Relaxed crystal structures

AlSI (Pca21), relaxed in rev-vdW-DF2:
{"group": "Pca2_1", "cell": {"a": 6.49, "b": 9.334, "c": 6.061}, "sites": [["Al", "4a", 0.0875, 0.1116, 0], ["S", "4a", 0.0766, 0.0922, 0.3799], ["I", "4a", 0.0319, 0.6486, 0.3776]]}

AlOBr (Pca21), relaxed in rev-vdW-DF2:
{"group": "Pca2_1", "cell": {"a": 5.608, "b": 8.697, "c": 4.994}, "sites": [["Al", "4a", 0.091, 0.0916, 0], ["O", "4a", 0.128, 0.0353, 0.3455], ["Br", "4a", 0.0051, 0.6655, 0.3945]]}

SiNBr (Pca21), relaxed in rev-vdW-DF2:
{"group": "Pca2_1", "cell": {"a": 5.54, "b": 8.417, "c": 4.907}, "sites": [["Si", "4a", 0.0966, 0.0791, 0], ["N", "4a", 0.1275, 0.0357, 0.3447], ["Br", "4a", -0.0024, 0.668, 0.4349]]}

BeBrF (Pbcm), relaxed in rev-vdW-DF2:
{"group": "Pbcm", "cell": {"a": 8.462, "b": 5.78, "c": 4.818}, "sites": [["Be", "4c", 0.1793, 0.25, 0], ["Br", "4d", 0.3201, 0.005, 0.25], ["F", "4d", 0.0846, 0.356, 0.25]]}

BeF2 (Pbcm), relaxed in rev-vdW-DF2:
{"group": "Pbcm", "cell": {"a": 5.05, "b": 4.807, "c": 5.288}, "sites": [["Be", "4d", 0.1727, 0.1857, 0.25], ["F", "4c", 0.3282, 0.25, 0], ["F", "4d", 0.0839, 0.8741, 0.25]]}

BeBr2 (Pbcm), relaxed in rev-vdW-DF2:
{"group": "Pbcm", "cell": {"a": 6.846, "b": 6.126, "c": 7.065}, "sites": [["Be", "4d", 0.1511, 0.1635, 0.25], ["Br", "4c", 0.3312, 0.25, 0], ["Br", "4d", 0.1402, 0.7998, 0.25]]}

BeBr2 (Pca21), relaxed in rev-vdW-DF2:
{"group": "Pca2_1", "cell": {"a": 13.633, "b": 3.556, "c": 6.034}, "sites": [["Be", "4a", 0.3253, 0.0613, 0.111], ["Br", "4a", 0.3233, 0.0596, 0.745], ["Br", "4a", 0.4101, 0.5614, 0.2206]]}

BeBr2 (Pmc21), relaxed in rev-vdW-DF2:
{"group": "Pmc2_1", "cell": {"a": 3.558, "b": 6.773, "c": 6.045}, "sites": [["Be", "2a", 0, 0.1506, 0.111], ["Br", "2a", 0, 0.1484, 0.7454], ["Br", "2b", 0.5, 0.3208, 0.2211]]}

BeBrCl (Cmc21), relaxed in rev-vdW-DF2:
{"group": "Cmc2_1", "cell": {"a": 3.503, "b": 13.566, "c": 5.665}, "sites": [["Be", "4a", 0, 0.0737, 0], ["Br", "4a", 0, 0.3378, 0.3912], ["Cl", "4a", 0, 0.0632, 0.3598]]}

LuOCl (P4/nmm), relaxed in rev-vdW-DF2:
{"group": "P4/nmm", "origin": 2, "cell": {"a": 3.826, "c": 6.552}, "sites": [["Lu", "2c", 0.25, 0.25, 0.168], ["O", "2a", 0.75, 0.25, 0], ["Cl", "2c", 0.25, 0.25, 0.6267]]}

SiNBr (Pbca), relaxed in rev-vdW-DF2:
{"group": "Pbca", "cell": {"a": 16.849, "b": 5.54, "c": 4.908}, "sites": [["Si", "8c", 0.2895, 0.0966, 0.8066], ["N", "8c", 0.2678, 0.1277, 0.1513], ["Br", "8c", 0.4159, 0.0024, 0.7438]]}

SiNBr (P21/c), relaxed in rev-vdW-DF2:
{"group": "P2_1/c", "cell": {"a": 8.45, "b": 5.241, "c": 5.554, "beta": 91.8}, "sites": [["Si", "4e", 0.0876, 0.0978, 0.1633], ["N", "4e", 0.0373, 0.1706, 0.8632], ["Br", "4e", 0.3357, 0.9892, 0.2486]]}
